Relaxed structures from a DFT study of gaseous GeF3(OH); name: trifluoro(hydroxy)germane

They can include metastable forms and fragments. An ion may have rearranged or come apart. Learned potentials proposed many of the starting structures.

The neutral form of GeF3(OH) (3 F, 1 Ge, 1 H and 1 O atoms, singlet), relaxed in ωB97X-D3(BJ):
6
pbc="F F F"
Ge -0.334 0.145 -0.01
F -1.249 -1.164 0.592
F -1.193 0.863 -1.288
F -0.214 1.275 1.264
O 1.214 -0.348 -0.607
H 1.776 -0.771 0.049

The cation of GeF3(OH) (3 F, 1 Ge, 1 H and 1 O atoms, charge +1, doublet), relaxed in ωB97X-D3(BJ):
6
pbc="F F F"
Ge -0.439 0.285 0.346
F -1.512 1.117 -0.617
F 0.775 1.17 1.076
F -0.982 -1.065 1.163
O 0.593 -0.681 -1.052
H 1.566 -0.826 -0.916

The anion of GeF3(OH) (3 F, 1 Ge, 1 H and 1 O atoms, charge -1, doublet), relaxed in ωB97X-D3(BJ):
6
pbc="F F F"
Ge -0.51 -0.05 0.311
F -1.404 -1.616 -0.045
F -1.172 0.822 -1.093
F 0.265 1.492 1.057
O 1.1 -0.677 -0.218
H 1.721 0.029 -0.012
